Relaxed structures from a DFT study of CF3C(O)CC(CF)O adsorbed on Cu(111)

They can include metastable forms and reference structures, such as a clean host or a free molecule. Learned potentials proposed many of the starting structures, and made any amorphous part.

A slab (C5Cu100F4O2), relaxed in rev-vdW-DF2 with the first 50 atoms held:
111
Lattice="12.7551 0 0 -6.3776 11.0463 0 0 0 25" pbc="T T F"
Cu 1.275 0.736 6
Cu 3.826 0.736 6
Cu 6.378 0.736 6
Cu 8.929 0.736 6
Cu 11.48 0.736 6
Cu 0 2.946 6
Cu 2.551 2.946 6
Cu 5.102 2.946 6
Cu 7.653 2.946 6
Cu 10.204 2.946 6
Cu -1.276 5.155 6
Cu 1.275 5.155 6
Cu 3.826 5.155 6
Cu 6.378 5.155 6
Cu 8.929 5.155 6
Cu -2.551 7.364 6
Cu 0 7.364 6
Cu 2.551 7.364 6
Cu 5.102 7.364 6
Cu 7.653 7.364 6
Cu -3.827 9.573 6
Cu -1.276 9.573 6
Cu 1.275 9.573 6
Cu 3.826 9.573 6
Cu 6.378 9.573 6
Cu 0 0 8.083
Cu 2.551 0 8.083
Cu 5.102 0 8.083
Cu 7.653 0 8.083
Cu 10.204 0 8.083
Cu -1.276 2.209 8.083
Cu 1.276 2.209 8.083
Cu 3.826 2.209 8.083
Cu 6.378 2.209 8.083
Cu 8.929 2.209 8.083
Cu -2.551 4.418 8.083
Cu 0 4.418 8.083
Cu 2.551 4.418 8.083
Cu 5.102 4.418 8.083
Cu 7.653 4.418 8.083
Cu -3.827 6.628 8.083
Cu -1.276 6.628 8.083
Cu 1.275 6.628 8.083
Cu 3.826 6.628 8.083
Cu 6.378 6.628 8.083
Cu -5.102 8.837 8.083
Cu -2.551 8.837 8.083
Cu 0 8.837 8.083
Cu 2.551 8.837 8.083
Cu 5.102 8.837 8.083
Cu 5.101 1.48 10.138
Cu 7.649 1.494 10.143
Cu 10.199 1.477 10.148
Cu 1.26 3.672 10.147
Cu 3.818 3.671 10.136
Cu 8.923 3.693 10.149
Cu -2.555 5.897 10.148
Cu 2.535 5.893 10.141
Cu -1.276 8.11 10.143
Cu 1.259 8.113 10.143
Cu -2.548 10.312 10.129
Cu 0 10.328 10.144
Cu 2.541 10.321 10.144
Cu 0.008 1.444 10.179
Cu 2.53 1.453 10.158
Cu -1.282 3.676 10.155
Cu 6.379 3.723 10.176
Cu -0.01 5.892 10.152
Cu 5.097 5.891 10.163
Cu 7.644 5.922 10.196
Cu -3.821 8.118 10.157
Cu 3.819 8.097 10.156
Cu 6.37 8.093 10.169
Cu -5.117 10.29 10.165
Cu 5.103 10.299 10.168
Cu 11.433 0.738 12.217
Cu 3.88 0.77 12.182
Cu 6.387 0.758 12.206
Cu 8.904 0.757 12.214
Cu -0.015 2.92 12.217
Cu 2.52 2.93 12.19
Cu 10.191 2.95 12.22
Cu 5.088 2.954 12.196
Cu 7.648 2.967 12.215
Cu -1.279 5.139 12.22
Cu 1.238 5.136 12.214
Cu 3.741 5.106 12.167
Cu 8.948 5.165 12.208
Cu 4.939 7.35 12.211
Cu -2.495 7.358 12.208
Cu -0.009 7.356 12.221
Cu 2.471 7.354 12.199
Cu 7.767 7.459 12.24
Cu -3.697 9.631 12.246
Cu -1.227 9.576 12.204
Cu 1.256 9.585 12.217
Cu 3.74 9.588 12.213
Cu 1.232 0.68 12.318
Cu 6.358 5.146 12.29
Cu 6.234 9.527 12.276
O 5.846 6.497 13.829
C -4.351 10.673 13.823
C 7.004 8.596 13.854
C 6.76 7.311 14.339
F 2.789 0.429 14.632
C -5.087 9.659 14.65
F 7.673 5.347 15.314
C 7.516 6.685 15.524
F -4.003 7.202 15.681
O -5.167 9.75 15.869
F 6.832 6.837 16.672

A slab (C5Cu100F4O2), relaxed in rev-vdW-DF2 with the first 50 atoms held:
111
Lattice="12.7551 0 0 -6.3776 11.0463 0 0 0 25" pbc="T T F"
Cu 1.275 0.736 6
Cu 3.826 0.736 6
Cu 6.378 0.736 6
Cu 8.929 0.736 6
Cu 11.48 0.736 6
Cu 0 2.946 6
Cu 2.551 2.946 6
Cu 5.102 2.946 6
Cu 7.653 2.946 6
Cu 10.204 2.946 6
Cu -1.276 5.155 6
Cu 1.275 5.155 6
Cu 3.826 5.155 6
Cu 6.378 5.155 6
Cu 8.929 5.155 6
Cu -2.551 7.364 6
Cu 0 7.364 6
Cu 2.551 7.364 6
Cu 5.102 7.364 6
Cu 7.653 7.364 6
Cu -3.827 9.573 6
Cu -1.276 9.573 6
Cu 1.275 9.573 6
Cu 3.826 9.573 6
Cu 6.378 9.573 6
Cu 0 0 8.083
Cu 2.551 0 8.083
Cu 5.102 0 8.083
Cu 7.653 0 8.083
Cu 10.204 0 8.083
Cu -1.276 2.209 8.083
Cu 1.276 2.209 8.083
Cu 3.826 2.209 8.083
Cu 6.378 2.209 8.083
Cu 8.929 2.209 8.083
Cu -2.551 4.418 8.083
Cu 0 4.418 8.083
Cu 2.551 4.418 8.083
Cu 5.102 4.418 8.083
Cu 7.653 4.418 8.083
Cu -3.827 6.628 8.083
Cu -1.276 6.628 8.083
Cu 1.275 6.628 8.083
Cu 3.826 6.628 8.083
Cu 6.378 6.628 8.083
Cu -5.102 8.837 8.083
Cu -2.551 8.837 8.083
Cu 0 8.837 8.083
Cu 2.551 8.837 8.083
Cu 5.102 8.837 8.083
Cu 5.098 1.478 10.147
Cu 10.188 1.474 10.141
Cu 6.377 3.691 10.143
Cu 8.912 3.694 10.143
Cu -2.561 5.903 10.144
Cu 5.105 5.893 10.129
Cu 7.653 5.909 10.144
Cu -3.83 8.121 10.143
Cu -1.28 8.105 10.148
Cu 6.377 8.108 10.138
Cu -2.556 10.321 10.149
Cu 2.535 10.3 10.147
Cu 5.094 10.298 10.136
Cu -0.005 1.472 10.163
Cu 2.542 1.504 10.196
Cu 7.643 1.474 10.152
Cu -1.283 3.678 10.155
Cu 1.268 3.674 10.17
Cu 3.832 3.7 10.157
Cu 0.001 5.88 10.169
Cu 2.536 5.872 10.165
Cu 1.284 8.072 10.179
Cu 3.805 8.081 10.158
Cu -5.101 10.349 10.175
Cu -0.007 10.304 10.155
Cu 3.846 0.746 12.207
Cu 6.374 0.72 12.22
Cu 8.891 0.718 12.213
Cu 11.395 0.687 12.167
Cu -0.163 2.93 12.21
Cu 5.157 2.94 12.208
Cu 7.645 2.937 12.221
Cu 10.124 2.936 12.199
Cu 2.665 3.039 12.239
Cu -1.362 5.169 12.213
Cu 3.956 5.213 12.247
Cu 6.426 5.158 12.204
Cu 8.909 5.167 12.217
Cu -2.576 7.385 12.215
Cu -0.046 7.365 12.218
Cu 5.156 7.397 12.182
Cu 7.663 7.386 12.206
Cu 1.261 9.548 12.217
Cu -3.831 9.595 12.216
Cu -1.289 9.577 12.22
Cu 3.795 9.558 12.19
Cu 6.364 9.582 12.196
Cu 1.256 0.727 12.288
Cu 1.133 5.107 12.278
Cu 2.506 7.308 12.318
O 0.744 2.084 13.832
C 3.302 6.263 13.824
C 1.91 4.178 13.855
C 1.661 2.894 14.341
F 4.062 7.066 14.634
C 2.576 5.241 14.65
F 2.559 0.927 15.324
C 2.411 2.266 15.529
F 3.65 2.774 15.69
O 2.504 5.327 15.87
F 1.725 2.426 16.675

A slab (C5Cu100F4O2), relaxed in rev-vdW-DF2 with the first 50 atoms held:
111
Lattice="12.7551 0 0 -6.3776 11.0463 0 0 0 25" pbc="T T F"
Cu 1.275 0.736 6
Cu 3.826 0.736 6
Cu 6.378 0.736 6
Cu 8.929 0.736 6
Cu 11.48 0.736 6
Cu 0 2.946 6
Cu 2.551 2.946 6
Cu 5.102 2.946 6
Cu 7.653 2.946 6
Cu 10.204 2.946 6
Cu -1.276 5.155 6
Cu 1.275 5.155 6
Cu 3.826 5.155 6
Cu 6.378 5.155 6
Cu 8.929 5.155 6
Cu -2.551 7.364 6
Cu 0 7.364 6
Cu 2.551 7.364 6
Cu 5.102 7.364 6
Cu 7.653 7.364 6
Cu -3.827 9.573 6
Cu -1.276 9.573 6
Cu 1.275 9.573 6
Cu 3.826 9.573 6
Cu 6.378 9.573 6
Cu 0 0 8.083
Cu 2.551 0 8.083
Cu 5.102 0 8.083
Cu 7.653 0 8.083
Cu 10.204 0 8.083
Cu -1.276 2.209 8.083
Cu 1.276 2.209 8.083
Cu 3.826 2.209 8.083
Cu 6.378 2.209 8.083
Cu 8.929 2.209 8.083
Cu -2.551 4.418 8.083
Cu 0 4.418 8.083
Cu 2.551 4.418 8.083
Cu 5.102 4.418 8.083
Cu 7.653 4.418 8.083
Cu -3.827 6.628 8.083
Cu -1.276 6.628 8.083
Cu 1.275 6.628 8.083
Cu 3.826 6.628 8.083
Cu 6.378 6.628 8.083
Cu -5.102 8.837 8.083
Cu -2.551 8.837 8.083
Cu 0 8.837 8.083
Cu 2.551 8.837 8.083
Cu 5.102 8.837 8.083
Cu 0.004 1.488 10.139
Cu 7.641 1.465 10.146
Cu 10.199 1.461 10.136
Cu 8.918 3.68 10.147
Cu 5.094 5.893 10.145
Cu 7.642 5.898 10.146
Cu -3.834 8.11 10.141
Cu 3.831 8.101 10.123
Cu 6.38 8.113 10.143
Cu -5.099 10.325 10.145
Cu -2.552 10.318 10.15
Cu 5.101 10.313 10.145
Cu 2.545 1.49 10.153
Cu 5.097 1.47 10.154
Cu -1.284 3.689 10.153
Cu 1.268 3.729 10.194
Cu 3.818 3.685 10.15
Cu 6.368 3.681 10.152
Cu -2.55 5.885 10.162
Cu -0.014 5.888 10.184
Cu 2.533 5.899 10.172
Cu -1.273 8.099 10.157
Cu 1.266 8.097 10.151
Cu 0.017 10.288 10.188
Cu 2.534 10.296 10.158
Cu 6.365 0.728 12.22
Cu 8.907 0.739 12.189
Cu 11.482 0.746 12.195
Cu 1.273 0.754 12.213
Cu 3.808 0.755 12.219
Cu -0.001 2.933 12.198
Cu 5.087 2.94 12.217
Cu 7.625 2.935 12.211
Cu 10.16 2.897 12.183
Cu 2.532 2.984 12.225
Cu -1.361 5.081 12.226
Cu 3.842 5.148 12.208
Cu 6.365 5.146 12.219
Cu 8.867 5.144 12.193
Cu -2.613 7.383 12.185
Cu -0.087 7.378 12.227
Cu 2.665 7.398 12.191
Cu 5.149 7.359 12.197
Cu 7.643 7.372 12.215
Cu -3.842 9.592 12.217
Cu -1.313 9.591 12.221
Cu 3.878 9.602 12.184
Cu 6.394 9.588 12.205
Cu 1.269 5.255 12.38
Cu 1.255 9.557 12.361
C 2.164 8.539 13.786
C 0.608 6.543 13.92
O -1.322 5.165 14.187
F 3.062 9.256 14.549
C 1.659 7.359 14.585
C -0.429 5.944 14.668
O 2.141 7.115 15.684
C -0.663 6.245 16.177
F -1.936 5.948 16.515
F -0.475 7.554 16.46
F 0.15 5.506 16.955

A slab (C5Cu100F4O2), relaxed in rev-vdW-DF2 with the first 50 atoms held:
111
Lattice="12.7551 0 0 -6.3776 11.0463 0 0 0 25" pbc="T T F"
Cu 1.275 0.736 6
Cu 3.826 0.736 6
Cu 6.378 0.736 6
Cu 8.929 0.736 6
Cu 11.48 0.736 6
Cu 0 2.946 6
Cu 2.551 2.946 6
Cu 5.102 2.946 6
Cu 7.653 2.946 6
Cu 10.204 2.946 6
Cu -1.276 5.155 6
Cu 1.275 5.155 6
Cu 3.826 5.155 6
Cu 6.378 5.155 6
Cu 8.929 5.155 6
Cu -2.551 7.364 6
Cu 0 7.364 6
Cu 2.551 7.364 6
Cu 5.102 7.364 6
Cu 7.653 7.364 6
Cu -3.827 9.573 6
Cu -1.276 9.573 6
Cu 1.275 9.573 6
Cu 3.826 9.573 6
Cu 6.378 9.573 6
Cu 0 0 8.083
Cu 2.551 0 8.083
Cu 5.102 0 8.083
Cu 7.653 0 8.083
Cu 10.204 0 8.083
Cu -1.276 2.209 8.083
Cu 1.276 2.209 8.083
Cu 3.826 2.209 8.083
Cu 6.378 2.209 8.083
Cu 8.929 2.209 8.083
Cu -2.551 4.418 8.083
Cu 0 4.418 8.083
Cu 2.551 4.418 8.083
Cu 5.102 4.418 8.083
Cu 7.653 4.418 8.083
Cu -3.827 6.628 8.083
Cu -1.276 6.628 8.083
Cu 1.275 6.628 8.083
Cu 3.826 6.628 8.083
Cu 6.378 6.628 8.083
Cu -5.102 8.837 8.083
Cu -2.551 8.837 8.083
Cu 0 8.837 8.083
Cu 2.551 8.837 8.083
Cu 5.102 8.837 8.083
Cu -0.007 1.48 10.149
Cu 2.547 1.477 10.143
Cu 5.095 1.466 10.123
Cu 10.193 1.487 10.15
Cu -2.554 5.888 10.145
Cu -3.824 8.099 10.136
Cu -1.271 8.09 10.145
Cu 1.278 8.092 10.142
Cu -5.1 10.315 10.143
Cu -2.551 10.301 10.142
Cu -0.005 10.309 10.146
Cu 2.535 10.322 10.14
Cu 5.095 10.32 10.149
Cu 7.639 1.496 10.162
Cu -1.288 3.687 10.152
Cu 1.272 3.687 10.15
Cu 3.833 3.687 10.165
Cu 6.368 3.696 10.154
Cu 8.894 3.679 10.19
Cu 0.008 5.888 10.153
Cu 2.586 5.875 10.194
Cu 5.094 5.906 10.184
Cu 7.64 5.888 10.161
Cu 3.825 8.106 10.156
Cu 6.363 8.105 10.161
Cu 1.257 0.75 12.212
Cu 3.778 0.695 12.19
Cu 6.356 0.678 12.185
Cu 8.922 0.757 12.198
Cu 11.466 0.768 12.216
Cu 5.051 2.823 12.194
Cu 2.515 2.932 12.202
Cu -0.018 2.96 12.212
Cu 10.183 2.964 12.226
Cu -1.271 5.162 12.212
Cu 1.296 5.152 12.224
Cu 6.406 5.233 12.237
Cu 8.941 5.181 12.217
Cu -2.547 7.37 12.208
Cu -0.003 7.358 12.216
Cu 2.523 7.37 12.202
Cu 7.686 7.409 12.18
Cu 5.07 7.476 12.226
Cu -3.834 9.576 12.207
Cu -1.289 9.55 12.204
Cu 1.264 9.567 12.199
Cu 3.791 9.638 12.188
Cu 6.384 9.633 12.193
Cu 7.627 2.986 12.36
Cu 3.888 5.103 12.37
C 6.296 2.701 13.785
C 5.316 5.033 13.917
O 5.062 7.39 14.188
F 6.488 1.568 14.55
C 5.503 3.712 14.58
C 5.278 6.228 14.673
O 5.038 3.406 15.671
C 5.584 6.276 16.199
F 6.629 5.482 16.523
F 5.913 7.532 16.566
F 4.508 5.908 16.921
